Relaxed crystal structures

Er2AlTe (Cmcm), relaxed in r2SCAN:
{"group": "Cmcm", "cell": {"a": 4.363, "b": 23.168, "c": 4.153}, "sites": [["Er", "4c", 0, 0.0622, 0.25], ["Er", "4c", 0, 0.3325, 0.25], ["Al", "4c", 0, 0.4628, 0.25], ["Te", "4c", 0, 0.1943, 0.25]]}

Sc2AlSe (Cmcm), relaxed in r2SCAN:
{"group": "Cmcm", "cell": {"a": 3.999, "b": 21.183, "c": 3.909}, "sites": [["Sc", "4c", 0, 0.0664, 0.25], ["Sc", "4c", 0, 0.3214, 0.25], ["Al", "4c", 0, 0.4594, 0.25], ["Se", "4c", 0, 0.1922, 0.25]]}

La2AlS (Cmcm), relaxed in r2SCAN:
{"group": "Cmcm", "cell": {"a": 4.203, "b": 24.477, "c": 4.328}, "sites": [["La", "4c", 0, 0.0743, 0.25], ["La", "4c", 0, 0.3111, 0.25], ["Al", "4c", 0, 0.4677, 0.25], ["S", "4c", 0, 0.1933, 0.25]]}

Dy2AlS (Cmcm), relaxed in r2SCANh:
{"group": "Cmcm", "cell": {"a": 3.975, "b": 22.24, "c": 4.112}, "sites": [["Dy", "4c", 0, 0.0729, 0.25], ["Dy", "4c", 0, 0.3158, 0.25], ["Al", "4c", 0, 0.4624, 0.25], ["S", "4c", 0, 0.1942, 0.25]]}
